Relaxed point defects in ZnInON (Pca21)

Each is one defect in a periodic cell, named by the atoms that it adds and removes. Nearby atoms may have rearranged, and its site needn't be the most stable one. Unless it was free, the lattice is the bulk crystal's, which may come from another functional.

One interstitial N atom (In16N17O16Zn16, charge -3), loosely relaxed in r2SCAN:
65
Lattice="-5.875 -6.8174 5.4636 5.875 -6.8174 5.4636 -5.875 6.8174 5.4636" pbc="T T T"
O -0.636 -0.773 0.647
Zn -0.484 -0.802 2.67
N 0.425 -2.406 3.29
O -2.365 -0.757 3.408
N -2.459 2.446 3.361
Zn -5.572 -5.982 5.345
In 0.519 -2.366 5.418
Zn -2.435 -0.855 5.442
Zn 0.349 -6.024 5.549
In -2.432 -4.474 5.537
In 3.254 -4.282 5.451
In -2.437 2.529 5.484
In -5.427 4.295 5.463
In -5.43 -2.498 5.575
Zn -5.36 0.844 5.602
N -0.329 -4.18 5.906
N -3.324 -2.517 5.997
O -3.81 -6 6.059
O 2.329 -6.074 6.188
O -0.561 -0.691 6.155
O -3.408 0.741 6.168
N -6.272 2.481 6.181
O -6.386 -0.737 6.295
N -1.412 -6.385 7.085
Zn -3.221 -6.058 8.113
In -0.522 -4.535 8.071
In -6.335 -4.418 8.087
In -3.327 -2.546 8.129
In -3.413 -9.276 8.17
Zn 2.445 -5.983 8.238
Zn -0.509 -0.903 8.184
Zn -3.432 0.841 8.189
In 2.421 -9.331 8.272
Zn -0.581 -7.593 8.317
In -6.363 2.54 8.311
Zn -6.372 -0.871 8.489
N -5.378 -2.622 8.576
N 0.332 -2.58 8.797
O -5.286 0.823 8.821
N -8.428 2.457 8.844
N -2.55 2.494 8.779
N 0.381 -9.212 8.873
O -5.279 -6.091 8.868
N -2.528 -4.324 8.888
O -8.392 -0.749 8.872
O -2.416 -0.749 8.895
O 0.679 -6.047 9.094
O -2.524 -7.697 9.2
O -6.265 -0.953 10.584
In -5.279 -2.698 10.743
Zn -5.347 -5.97 10.896
Zn -2.546 -0.848 10.934
In -2.399 -4.323 10.975
Zn -8.208 -0.721 11.125
Zn -2.41 -7.668 11.152
N -0.573 -11.163 11.429
N -9.231 -2.427 11.493
N -6.283 -4.37 11.562
N -3.352 -2.505 11.604
N -3.395 -9.28 11.659
O -3.494 -6.037 11.664
Zn -3.482 -5.982 13.699
In -6.371 -4.237 13.691
In -3.459 -9.361 13.769
O -5.432 -6.073 14.259

One interstitial N atom (In16N17O16Zn16, charge +2, atomic moments summing to 0.7 μB), loosely relaxed in r2SCAN:
65
Lattice="-5.875 -6.8174 5.4636 5.875 -6.8174 5.4636 -5.875 6.8174 5.4636" pbc="T T T"
O -0.568 -0.754 0.681
Zn -0.563 -0.879 2.703
N 0.436 -2.441 3.337
N -2.556 2.48 3.314
O -2.405 -0.747 3.421
Zn -5.465 -5.981 5.403
Zn 0.478 -6.002 5.437
In -5.499 -2.523 5.398
Zn -2.428 -0.794 5.431
In -2.495 2.506 5.443
In -2.508 -4.307 5.5
In 3.39 -4.312 5.515
In 0.465 -2.48 5.455
Zn -5.391 0.822 5.49
In -5.405 4.311 5.502
N -3.419 -2.418 5.99
O -3.534 -6.116 6.051
N -6.309 -4.357 6.095
N -0.446 -4.349 6.051
O -6.451 -0.752 6.14
N -6.267 2.457 6.136
O -0.564 -7.549 6.15
O 2.363 -6.076 6.151
O -0.565 -0.754 6.155
O -3.488 0.743 6.174
Zn -3.758 -6.417 7.956
In -3.711 -2.05 8.021
In -0.104 -4.33 8.123
In -3.394 -9.38 8.215
Zn -0.536 -7.636 8.168
Zn 2.478 -6.009 8.173
N -3.064 -4.376 8.207
In -6.366 -4.302 8.215
Zn -0.509 -0.856 8.172
Zn -6.465 -0.778 8.169
Zn -3.434 0.92 8.192
In 2.411 -9.288 8.256
In -6.317 2.514 8.283
N 0.355 -9.288 8.752
N -5.564 -2.417 8.84
N 0.442 -2.443 8.833
N -8.402 2.49 8.797
O -2.443 -7.528 8.856
O -5.408 -6.095 8.892
O 0.576 -6.13 8.915
O -8.3 -0.704 8.892
O -2.396 -0.717 8.889
O -5.321 0.723 8.875
N -2.501 2.47 8.857
N -2.191 -4.42 9.037
Zn -2.475 -7.634 10.907
Zn -5.406 -5.989 10.937
Zn -8.304 -0.872 10.9
Zn -2.46 -0.832 10.928
In -5.432 -2.503 10.967
In -2.463 -4.295 11.315
N -3.376 -9.266 11.532
N -6.327 -4.358 11.499
O -3.515 -6.074 11.632
N -9.236 -2.468 11.553
N -3.392 -2.441 11.561
In -6.378 -4.335 13.623
In -3.381 -9.269 13.657
Zn -3.487 -5.97 13.714
O -5.375 -6.078 14.325

One interstitial N atom (In16N17O16Zn16, charge -2, atomic moments summing to 0.8 μB), loosely relaxed in r2SCAN:
65
Lattice="-5.875 -6.8174 5.4636 5.875 -6.8174 5.4636 -5.875 6.8174 5.4636" pbc="T T T"
O -0.612 -0.767 0.65
Zn -0.488 -0.809 2.678
N 0.412 -2.421 3.304
O -2.372 -0.764 3.407
N -2.475 2.456 3.357
Zn -5.539 -5.976 5.372
In 0.497 -2.399 5.43
Zn -2.439 -0.841 5.443
Zn 0.427 -5.967 5.464
In -2.459 -4.417 5.509
In 3.3 -4.278 5.464
In -2.448 2.533 5.479
In -5.431 4.291 5.454
In -5.422 -2.492 5.581
Zn -5.362 0.839 5.602
N -0.368 -4.224 5.938
N -6.411 -4.341 6.001
N -3.328 -2.494 6.019
O -3.754 -6 6.088
N -6.292 2.478 6.146
O 2.351 -6.066 6.181
O -0.56 -0.704 6.155
O -3.415 0.751 6.167
O -6.408 -0.74 6.282
N -1.377 -6.492 7.115
Zn -3.309 -6.061 8.125
In -0.491 -4.532 8.091
In -6.341 -4.384 8.122
In -3.333 -2.552 8.147
In -3.426 -9.301 8.183
In 2.437 -9.335 8.249
Zn 2.451 -5.987 8.237
Zn -0.507 -0.901 8.185
Zn -3.414 0.841 8.186
In -6.374 2.539 8.267
Zn -0.531 -7.651 8.356
Zn -6.378 -0.854 8.472
N -5.379 -2.589 8.634
N -2.513 -4.371 8.838
N 0.335 -2.579 8.789
O -5.28 0.832 8.796
N -8.428 2.452 8.831
N -2.535 2.49 8.796
N 0.405 -9.256 8.884
O -5.309 -6.084 8.877
O -8.386 -0.755 8.876
O -2.411 -0.76 8.894
O -2.543 -7.653 9.147
O 0.675 -6.065 9.089
O -6.285 -0.863 10.634
In -5.31 -2.642 10.789
Zn -5.371 -5.964 10.906
In -2.42 -4.331 10.943
Zn -2.518 -0.841 10.932
Zn -2.434 -7.655 11.119
Zn -8.254 -0.747 11.102
N -9.246 -2.436 11.511
N -3.398 -9.278 11.629
N -6.293 -4.351 11.563
N -3.349 -2.5 11.577
O -3.507 -6.034 11.654
In -3.463 -9.356 13.745
Zn -3.477 -5.989 13.689
In -6.364 -4.265 13.692
O -5.415 -6.084 14.285

One interstitial Zn atom (In16N16O16Zn17, charge +2), loosely relaxed in r2SCAN:
65
Lattice="-5.875 -6.8174 5.4636 5.875 -6.8174 5.4636 -5.875 6.8174 5.4636" pbc="T T T"
O -0.522 -0.722 0.721
Zn -0.521 -0.88 2.751
N 0.43 -2.495 3.365
O -2.405 -0.751 3.417
N -2.549 2.485 3.354
In -2.502 -4.163 5.312
Zn 0.61 -5.966 5.381
Zn -5.363 -5.976 5.472
In 3.463 -4.328 5.46
In 0.447 -2.565 5.493
In -5.381 -2.526 5.53
Zn -2.436 -0.807 5.451
Zn -5.343 0.817 5.47
In -2.472 2.511 5.484
In -5.364 4.372 5.519
N -6.263 2.484 5.982
O 2.43 -6.073 6.145
O -3.372 -6.045 6.137
N -6.266 -4.365 6.115
N -3.342 -2.422 6.102
O -6.415 -0.748 6.126
O -0.559 -7.528 6.185
N -0.492 -4.474 6.182
O -0.541 -0.795 6.164
O -3.468 0.752 6.155
Zn -1.587 -6.029 7.066
In 2.501 -9.31 8.13
In -6.287 2.491 8.121
Zn 2.47 -5.981 8.177
In -6.385 -4.299 8.233
In -3.368 -2.536 8.22
Zn -6.311 -0.838 8.165
Zn -0.485 -0.787 8.192
Zn -3.383 0.817 8.182
In -3.382 -9.326 8.252
Zn -0.355 -7.763 8.382
Zn -3.634 -5.959 8.419
In -0.32 -4.167 8.401
N -8.337 2.47 8.694
O -2.341 -7.506 8.823
N -2.443 -4.432 8.766
N -5.425 -2.475 8.802
N 0.516 -2.339 8.848
O -8.222 -0.737 8.816
N -2.487 2.454 8.804
N 0.513 -9.373 8.863
O -5.442 -6.088 8.949
O 0.56 -6.068 8.871
O -2.366 -0.767 8.88
O -5.294 0.75 8.855
Zn -8.37 -0.951 10.756
Zn -2.436 -7.652 10.928
In -2.456 -4.325 10.943
In -5.402 -2.51 10.929
Zn -2.402 -0.826 10.905
Zn -5.418 -6.007 10.994
N -3.363 -9.304 11.476
N -6.298 -4.344 11.541
N -3.347 -2.459 11.472
O -3.484 -6.08 11.581
N -9.214 -2.465 11.591
In -3.361 -9.307 13.6
Zn -3.424 -5.981 13.624
In -6.326 -4.328 13.668
O -5.285 -6.057 14.372

One interstitial In atom (In17N16O16Zn16, charge +3), loosely relaxed in r2SCAN:
65
Lattice="-5.875 -6.8174 5.4636 5.875 -6.8174 5.4636 -5.875 6.8174 5.4636" pbc="T T T"
O -0.555 -0.712 0.714
Zn -0.543 -0.894 2.742
N 0.408 -2.504 3.369
O -2.429 -0.76 3.423
N -2.569 2.466 3.367
In -2.47 -4.131 5.094
Zn -5.386 -5.976 5.424
Zn 0.538 -5.971 5.439
In 3.424 -4.365 5.44
Zn -5.331 0.792 5.432
In 0.403 -2.589 5.5
Zn -2.492 -0.842 5.452
In -2.525 2.517 5.494
In -5.344 4.427 5.51
In -5.384 -2.575 5.552
O -3.379 -6.037 5.697
N -6.191 2.496 5.935
N -6.311 -4.397 6.101
N -3.335 -2.501 6.076
O -6.381 -0.758 6.117
O -0.637 -7.518 6.214
O 2.382 -6.083 6.15
N -0.587 -4.491 6.21
O -0.606 -0.85 6.186
O -3.481 0.733 6.157
In -2.012 -6.023 7.241
In 2.458 -9.262 8.093
In -6.201 2.463 8.085
Zn 2.461 -5.99 8.171
In -6.406 -4.348 8.219
In -3.376 -2.61 8.198
Zn -6.28 -0.855 8.15
Zn -0.53 -0.813 8.202
Zn -3.397 0.773 8.185
In -3.406 -9.335 8.255
Zn -0.293 -7.799 8.326
In -0.298 -4.168 8.453
N -8.319 2.473 8.456
O -8.222 -0.765 8.677
O -2.355 -7.519 8.846
O 0.53 -6.089 8.842
N -2.459 -4.498 8.838
N -5.436 -2.518 8.762
N 0.518 -2.33 8.843
N -2.531 2.434 8.787
N 0.51 -9.401 8.89
O -2.404 -0.821 8.864
O -5.307 0.723 8.896
O -5.542 -6.118 9.03
Zn -3.689 -5.995 9.321
Zn -8.35 -1.001 10.602
In -5.445 -2.505 10.887
Zn -2.431 -0.808 10.885
Zn -2.377 -7.745 11.037
Zn -5.636 -6.014 11.103
In -2.403 -4.243 11.121
N -3.403 -9.342 11.449
O -3.519 -6.092 11.425
N -3.402 -2.42 11.441
N -6.357 -4.295 11.56
N -9.203 -2.417 11.593
In -3.38 -9.358 13.568
Zn -3.469 -6.01 13.61
In -6.369 -4.312 13.676
O -5.325 -6.063 14.297

O in place of one Zn atom (In16N16O17Zn15, charge +2), loosely relaxed in r2SCAN:
64
Lattice="-5.875 -6.8174 5.4636 5.875 -6.8174 5.4636 -5.875 6.8174 5.4636" pbc="T T T"
O -0.683 -0.818 0.803
Zn -0.504 -0.864 2.765
N -2.548 2.431 3.296
N 0.447 -2.477 3.38
O -2.416 -0.775 3.456
In 3.181 -4.355 5.414
In -5.272 -2.278 5.405
Zn 0.445 -5.987 5.472
In -2.438 -4.345 5.458
In 0.464 -2.501 5.5
Zn -2.419 -0.833 5.475
Zn -5.398 0.884 5.466
In -2.586 2.497 5.477
In -5.432 4.401 5.482
O -5.582 -5.714 5.568
N -6.119 -4.727 5.948
N -0.398 -4.342 6.107
N -3.333 -2.492 6.085
N -6.278 2.508 6.079
O -0.552 -7.571 6.163
O 2.36 -6.109 6.155
O -0.555 -0.768 6.168
O -6.422 -0.728 6.161
O -3.501 0.715 6.172
O -3.332 -6.046 6.254
In 2.489 -9.36 8.204
In -3.411 -9.303 8.199
Zn -0.512 -7.651 8.185
Zn -3.413 -5.996 8.216
Zn 2.418 -6.042 8.198
In -0.466 -4.32 8.237
In -3.376 -2.548 8.214
Zn -6.393 -0.817 8.204
Zn -0.502 -0.841 8.228
Zn -3.436 0.791 8.206
In -6.316 2.507 8.203
In -6.334 -4.367 8.676
N -5.447 -2.471 8.731
N 0.401 -9.319 8.797
N -2.505 -4.369 8.848
N 0.428 -2.469 8.815
N -2.494 2.45 8.786
N -8.357 2.45 8.8
O -2.376 -7.588 8.901
O -5.296 -6.138 8.929
O 0.54 -6.1 8.905
O -8.262 -0.764 8.91
O -2.411 -0.778 8.902
O -5.325 0.733 8.903
Zn -2.437 -7.653 10.909
In -5.398 -2.44 10.914
Zn -2.464 -0.872 10.926
Zn -5.33 -6.041 11.032
In -2.45 -4.326 10.97
Zn -8.351 -0.809 10.951
N -6.337 -4.342 11.343
N -3.313 -9.301 11.547
N -9.253 -2.459 11.538
N -3.393 -2.493 11.547
O -3.444 -6.094 11.629
In -6.352 -4.32 13.534
In -3.409 -9.311 13.683
Zn -3.428 -5.993 13.692
O -5.35 -6.042 14.079

O in place of one Zn atom (In16N16O17Zn15, charge -2), loosely relaxed in r2SCAN:
64
Lattice="-5.875 -6.8174 5.4636 5.875 -6.8174 5.4636 -5.875 6.8174 5.4636" pbc="T T T"
O -0.693 -0.856 0.825
Zn -0.474 -0.848 2.769
N 0.483 -2.485 3.346
N -2.463 2.434 3.317
O -2.422 -0.771 3.432
In -5.394 -2.358 5.438
Zn -2.475 -0.875 5.447
Zn 0.445 -5.981 5.461
In -2.666 -4.405 5.471
In 3.343 -4.312 5.494
In 0.455 -2.538 5.462
Zn -5.383 0.914 5.46
In -2.428 2.474 5.469
In -5.422 4.426 5.511
N -0.506 -4.353 6.019
N -6.347 -4.173 6.046
O -0.489 -7.602 6.132
N -3.392 -2.482 6.096
O -0.614 -0.838 6.081
O -3.49 0.732 6.148
N -6.259 2.524 6.113
O 2.342 -6.074 6.165
O -6.426 -0.653 6.189
O -3.184 -6.159 6.373
Zn -0.489 -7.639 8.15
In -0.509 -4.318 8.148
In -3.36 -9.365 8.17
In 2.457 -9.343 8.179
Zn 2.441 -5.999 8.2
In -6.272 -4.426 8.179
In -3.43 -2.534 8.22
Zn -6.355 -0.867 8.213
Zn -0.519 -0.926 8.156
Zn -3.414 0.822 8.193
In -6.335 2.51 8.238
Zn -3.416 -6.025 8.296
N 0.428 -9.233 8.788
N -2.51 -4.346 8.837
N -5.476 -2.522 8.809
N 0.411 -2.519 8.834
N -2.501 2.434 8.839
N -8.386 2.453 8.797
O -2.35 -7.638 8.923
O 0.535 -6.048 8.886
O -8.237 -0.778 8.904
O -2.406 -0.777 8.884
O -5.319 0.727 8.883
O -5.309 -6.11 9.014
O 0.331 -11.7 10.528
Zn -2.435 -7.69 10.937
In -2.407 -4.278 10.945
Zn -2.453 -0.836 10.948
In -5.431 -2.583 10.952
Zn -8.297 -0.854 10.956
Zn -5.365 -6.006 11.193
O -3.364 -6.059 11.527
N -9.227 -2.505 11.501
N -3.394 -2.48 11.518
N -3.392 -9.278 11.593
N -6.332 -4.345 11.651
O -5.247 -6.224 13.585
Zn -3.353 -6.013 13.602
In -3.415 -9.342 13.725
In -6.246 -4.419 13.885

O in place of one Zn atom (In16N16O17Zn15, charge +1, atomic moments summing to 0.7 μB), loosely relaxed in r2SCAN:
64
Lattice="-5.875 -6.8174 5.4636 5.875 -6.8174 5.4636 -5.875 6.8174 5.4636" pbc="T T T"
O -0.717 -0.88 0.828
Zn -0.502 -0.862 2.774
N -2.54 2.433 3.313
N 0.455 -2.477 3.372
O -2.423 -0.776 3.451
In 3.197 -4.331 5.41
In -5.293 -2.314 5.413
Zn 0.452 -5.998 5.471
In -2.443 -4.364 5.46
In 0.477 -2.5 5.494
Zn -2.427 -0.843 5.469
Zn -5.387 0.877 5.457
In -2.549 2.494 5.478
In -5.426 4.396 5.476
O -5.755 -5.582 5.69
N -6.276 -4.571 6.129
N -0.387 -4.34 6.086
N -3.34 -2.504 6.085
O -0.559 -0.778 6.137
N -6.27 2.498 6.081
O -0.516 -7.592 6.161
O 2.375 -6.098 6.153
O -6.413 -0.733 6.159
O -3.495 0.715 6.161
O -3.232 -6.071 6.277
In 2.487 -9.364 8.198
In -3.402 -9.31 8.183
Zn -0.504 -7.664 8.179
Zn -3.398 -6.002 8.205
Zn 2.423 -6.028 8.195
In -0.466 -4.321 8.215
In -3.384 -2.543 8.216
Zn -6.384 -0.823 8.202
Zn -0.491 -0.839 8.208
Zn -3.434 0.801 8.197
In -6.314 2.51 8.205
In -6.331 -4.365 8.547
N -5.447 -2.476 8.748
N 0.409 -9.325 8.804
N -2.499 -4.36 8.844
N 0.425 -2.475 8.811
N -8.356 2.449 8.797
N -2.501 2.452 8.784
O -2.366 -7.601 8.906
O -5.296 -6.128 8.935
O 0.54 -6.098 8.894
O -8.251 -0.764 8.897
O -2.409 -0.774 8.896
O -5.324 0.734 8.897
Zn -2.435 -7.654 10.91
In -5.405 -2.487 10.913
Zn -2.474 -0.873 10.924
Zn -8.327 -0.821 10.945
Zn -5.337 -6.024 11.031
In -2.439 -4.321 10.963
N -6.338 -4.348 11.404
N -9.249 -2.465 11.524
N -3.396 -2.501 11.544
N -3.322 -9.287 11.564
O -3.433 -6.086 11.597
In -6.348 -4.34 13.581
In -3.407 -9.315 13.695
Zn -3.428 -5.996 13.673
O -5.329 -6.067 13.982

O in place of one Zn atom (In16N16O17Zn15, charge -1, atomic moments summing to 0.8 μB), relaxed in r2SCAN:
64
Lattice="-5.875 -6.8174 5.4636 5.875 -6.8174 5.4636 -5.875 6.8174 5.4636" pbc="T T T"
O -0.679 -0.829 0.803
Zn -0.48 -0.845 2.748
N 0.468 -2.482 3.343
N -2.469 2.435 3.289
O -2.424 -0.778 3.435
In -5.341 -2.34 5.441
In -2.467 2.479 5.449
Zn 0.452 -5.995 5.459
In -2.542 -4.392 5.486
In 3.263 -4.306 5.465
In 0.456 -2.518 5.459
Zn -2.463 -0.869 5.451
Zn -5.39 0.886 5.461
In -5.43 4.425 5.506
O -0.499 -7.602 6.147
N -0.442 -4.352 6.054
N -6.398 -4.299 6.102
N -3.37 -2.5 6.1
O -0.604 -0.821 6.098
O -3.496 0.724 6.145
N -6.262 2.507 6.094
O 2.349 -6.083 6.157
O -6.426 -0.711 6.18
O -3.219 -6.127 6.327
In 2.466 -9.356 8.185
In -3.382 -9.348 8.161
Zn -0.49 -7.666 8.164
Zn 2.445 -6.012 8.191
In -0.474 -4.326 8.182
In -3.393 -2.533 8.229
Zn -6.361 -0.854 8.219
Zn -0.507 -0.908 8.171
Zn -3.421 0.814 8.187
In -6.33 2.51 8.219
Zn -3.403 -6.02 8.256
In -6.26 -4.405 8.3
N 0.418 -9.29 8.811
N -2.494 -4.356 8.834
N -5.447 -2.498 8.79
N 0.421 -2.507 8.833
N -2.513 2.442 8.821
N -8.373 2.452 8.813
O -2.352 -7.634 8.913
O 0.545 -6.085 8.891
O -8.236 -0.773 8.903
O -2.398 -0.768 8.885
O -5.322 0.729 8.883
O -5.291 -6.124 8.995
O 0.265 -11.681 10.64
Zn -2.449 -7.672 10.92
In -2.42 -4.289 10.947
In -5.421 -2.553 10.937
Zn -2.448 -0.842 10.945
Zn -8.311 -0.841 10.956
Zn -5.357 -6.009 11.163
N -9.234 -2.497 11.496
N -3.393 -2.483 11.527
N -3.387 -9.265 11.584
O -3.382 -6.062 11.558
N -6.34 -4.343 11.559
Zn -3.368 -6.004 13.634
In -3.412 -9.329 13.715
O -5.275 -6.17 13.68
In -6.31 -4.389 13.754

O in place of one In atom (In15N16O17Zn16, charge +1, atomic moments summing to 1.5 μB), loosely relaxed in r2SCAN:
64
Lattice="-5.875 -6.8174 5.4636 5.875 -6.8174 5.4636 -5.875 6.8174 5.4636" pbc="T T T"
O -0.548 -0.632 0.663
Zn -0.51 -0.797 2.714
N -2.429 2.489 3.224
N 0.39 -2.439 3.331
O -2.42 -0.738 3.412
Zn -5.281 -6.027 5.346
In -2.399 -4.422 5.445
In 3.332 -4.238 5.396
Zn -2.435 -0.736 5.439
In -2.45 2.536 5.388
Zn 0.509 -6.019 5.509
In 0.453 -2.502 5.465
Zn -5.396 0.839 5.497
In -5.413 4.373 5.455
O 2.446 -6.024 6.129
N -0.392 -4.372 6.115
N -3.047 -2.477 6.064
O -0.538 -0.715 6.118
O -3.468 0.801 6.132
N -6.29 2.545 6.053
O -3.479 -6.088 6.18
O -6.548 -0.5 6.227
O -0.495 -7.622 6.319
In -6.281 -4.182 8.028
Zn -0.524 -0.894 8.148
Zn -6.358 -0.817 8.106
In -3.448 -9.326 8.155
Zn -3.418 -5.986 8.234
Zn 2.466 -5.961 8.163
In -3.41 -2.512 8.163
Zn -3.481 0.8 8.187
In -6.334 2.499 8.177
In -0.471 -4.347 8.253
In 2.464 -9.353 8.351
Zn -0.482 -7.701 8.389
O -5.371 -5.978 8.782
N -2.526 -4.341 8.845
N 0.423 -2.486 8.79
N -5.423 -2.417 8.788
N -8.396 2.414 8.796
N -2.576 2.451 8.762
O -2.395 -7.607 8.886
O 0.589 -6.119 8.899
O -8.252 -0.758 8.933
O -2.405 -0.765 8.894
O -5.344 0.758 8.941
N 0.338 -9.601 9.251
O 0.314 -9.805 10.634
Zn -5.393 -5.943 10.851
In -5.388 -2.507 10.912
Zn -2.471 -0.848 10.945
Zn -2.406 -7.638 10.954
In -2.476 -4.288 10.987
Zn -8.254 -0.85 10.959
N -0.271 -10.98 11.149
N -3.377 -9.248 11.532
N -6.304 -4.326 11.539
N -9.236 -2.46 11.495
O -3.536 -6.042 11.577
N -3.402 -2.443 11.676
Zn -3.403 -6.039 13.595
In -6.432 -4.479 13.631
In -3.41 -9.296 13.661
O -5.313 -6.148 14.289

O in place of one In atom (In15N16O17Zn16, charge -1), loosely relaxed in r2SCAN:
64
Lattice="-5.875 -6.8174 5.4636 5.875 -6.8174 5.4636 -5.875 6.8174 5.4636" pbc="T T T"
O -0.522 -0.626 0.684
Zn -0.532 -0.821 2.738
N 0.432 -2.455 3.299
N -2.489 2.463 3.26
O -2.444 -0.78 3.47
Zn -5.274 -5.953 5.425
In 0.485 -2.522 5.429
In -2.508 2.446 5.416
Zn 0.554 -5.903 5.456
In -2.477 -4.403 5.478
Zn -2.703 -0.978 5.487
Zn -5.425 0.815 5.49
In -5.404 4.383 5.488
O -5.141 -2.936 5.672
N -6.28 2.538 6.032
O -0.561 -7.387 6.129
O 2.52 -5.959 6.114
N -0.444 -4.305 6.092
N -5.851 -4.164 6.139
N -3.757 -2.763 6.118
O -0.716 -0.873 6.116
O -3.443 -6.16 6.168
O -3.517 0.698 6.177
O -6.614 -0.417 6.333
N 0.398 -9.271 8.084
In 2.47 -9.365 8.188
In -3.372 -9.333 8.205
Zn -0.504 -7.592 8.231
Zn -3.44 -6 8.193
Zn 2.447 -5.994 8.156
In -0.482 -4.275 8.226
Zn -0.519 -0.851 8.152
Zn -6.349 -0.819 8.187
Zn -3.407 0.867 8.232
In -6.346 2.501 8.154
In -6.269 -4.202 8.322
In -3.539 -2.518 8.305
N -2.537 -4.352 8.784
N 0.432 -2.437 8.814
O -2.41 -0.769 8.827
N -8.38 2.438 8.811
O -2.401 -7.56 8.905
O -5.353 -6.071 8.853
O 0.561 -6.028 8.891
O -8.308 -0.752 8.9
O -5.287 0.819 8.907
N -2.456 2.477 8.877
N -5.503 -2.37 9.042
Zn -5.477 -6.076 10.896
In -2.464 -4.333 10.925
Zn -8.256 -0.89 10.913
Zn -2.424 -0.797 10.895
In -2.233 -10.986 10.987
Zn -2.404 -7.623 10.965
In -5.421 -2.463 11.231
N -3.351 -9.258 11.527
N -6.369 -4.456 11.452
N -9.22 -2.506 11.531
N -3.249 -2.449 11.49
O -3.586 -6.046 11.593
Zn -3.426 -6.003 13.614
In -6.34 -4.341 13.603
In -3.41 -9.31 13.659
O -5.34 -6.084 14.335

O in place of one In atom (In15N16O17Zn16, charge -3), loosely relaxed in r2SCAN:
64
Lattice="-5.875 -6.8174 5.4636 5.875 -6.8174 5.4636 -5.875 6.8174 5.4636" pbc="T T T"
O -0.533 -0.832 0.714
Zn -0.482 -0.798 2.741
N 0.432 -2.446 3.322
N -2.462 2.505 3.311
O -2.36 -0.679 3.447
Zn -5.339 -6.161 5.431
Zn 0.474 -5.941 5.432
In 3.365 -4.297 5.504
In -2.604 -4.228 5.495
In 0.431 -2.494 5.455
Zn -2.432 -0.792 5.503
Zn -5.378 0.748 5.509
In -2.385 2.533 5.464
In -5.392 4.255 5.47
N -0.468 -4.327 6.034
O -0.626 -7.41 6.098
N -6.351 -4.601 6.055
N -3.231 -2.383 6.147
O -0.489 -0.72 6.143
N -6.261 2.444 6.083
O -3.494 -6.069 6.17
O 2.363 -6.085 6.176
O -3.457 0.814 6.151
O -6.523 -0.578 6.285
N 0.441 -9.129 8.059
In -3.384 -9.308 8.203
Zn -0.531 -7.521 8.211
Zn -3.456 -5.954 8.204
Zn 2.441 -5.946 8.212
In -0.52 -4.269 8.156
In -6.265 -4.161 8.163
In -3.472 -2.447 8.192
Zn -6.324 -0.863 8.179
Zn -0.513 -0.827 8.163
Zn -3.398 0.887 8.183
In -6.357 2.508 8.205
In 2.485 -9.279 8.278
N -2.538 -4.329 8.806
N 0.413 -2.459 8.804
N -8.39 2.47 8.823
N -2.51 2.506 8.844
O -2.421 -7.531 8.908
O -5.352 -6.014 8.873
O 0.543 -5.975 8.907
O -8.29 -0.74 8.875
O -2.38 -0.689 8.904
O -5.291 0.789 8.877
N -5.44 -2.407 9.036
O 0.175 -10.564 10.542
Zn -5.37 -5.938 10.929
In -2.43 -4.317 10.932
Zn -8.316 -0.813 10.897
Zn -2.437 -0.832 10.922
Zn -2.368 -7.675 10.975
In -5.381 -2.476 11.26
N -3.402 -9.265 11.533
N -9.224 -2.453 11.527
O -3.483 -6.056 11.605
N -6.309 -4.415 11.649
N -3.216 -2.48 11.56
Zn -3.43 -5.969 13.632
In -3.419 -9.304 13.662
In -6.262 -4.207 13.892
O -5.305 -6.139 14.35

O in place of one In atom (In15N16O17Zn16, charge +2, atomic moments summing to 0.7 μB), loosely relaxed in r2SCAN:
64
Lattice="-5.875 -6.8174 5.4636 5.875 -6.8174 5.4636 -5.875 6.8174 5.4636" pbc="T T T"
O -0.549 -0.796 0.691
Zn -0.464 -0.816 2.721
N 0.397 -2.474 3.34
N -2.493 2.479 3.333
O -2.396 -0.72 3.417
Zn -5.32 -6.089 5.426
Zn -2.435 -0.759 5.437
Zn 0.52 -5.986 5.482
In -2.468 -4.39 5.452
In 3.389 -4.274 5.472
In 0.44 -2.503 5.474
Zn -5.354 0.799 5.463
In -2.467 2.527 5.454
In -5.382 4.296 5.463
O 2.405 -6.066 6.146
N -6.376 -4.641 6.111
N -0.424 -4.371 6.079
N -3.079 -2.462 6.092
N -6.296 2.446 6.079
O -0.521 -7.595 6.21
O -3.467 -6.113 6.172
O -0.54 -0.722 6.151
O -3.477 0.774 6.157
O -6.575 -0.437 6.265
Zn -6.357 -0.817 8.146
In -3.428 -9.319 8.212
In 2.651 -9.321 8.174
Zn -0.597 -7.466 8.167
Zn -3.458 -5.977 8.213
Zn 2.463 -5.953 8.164
In -6.327 -4.261 8.188
In -0.486 -4.295 8.205
In -3.436 -2.498 8.177
Zn -0.505 -0.879 8.174
Zn -3.439 0.82 8.206
In -6.325 2.467 8.213
N -2.535 -4.346 8.807
N 0.432 -2.476 8.808
N -5.454 -2.428 8.8
N -8.402 2.433 8.793
N -2.52 2.473 8.815
O -2.393 -7.58 8.912
O 0.558 -6.079 8.898
O -5.344 -6.048 8.881
O -8.259 -0.756 8.913
O -2.393 -0.755 8.88
O -5.314 0.737 8.923
N 0.413 -9.277 8.95
O 0.462 -9.36 10.196
Zn -5.386 -5.976 10.899
In -2.47 -4.333 10.933
In -5.389 -2.498 10.92
Zn -8.302 -0.862 10.917
Zn -2.439 -0.817 10.904
Zn -2.431 -7.641 10.97
N -3.379 -9.261 11.529
N -6.285 -4.33 11.538
N -3.36 -2.459 11.544
O -3.524 -6.057 11.605
N -9.231 -2.469 11.557
Zn -3.411 -6.028 13.616
In -6.418 -4.496 13.621
In -3.401 -9.317 13.663
O -5.303 -6.114 14.338
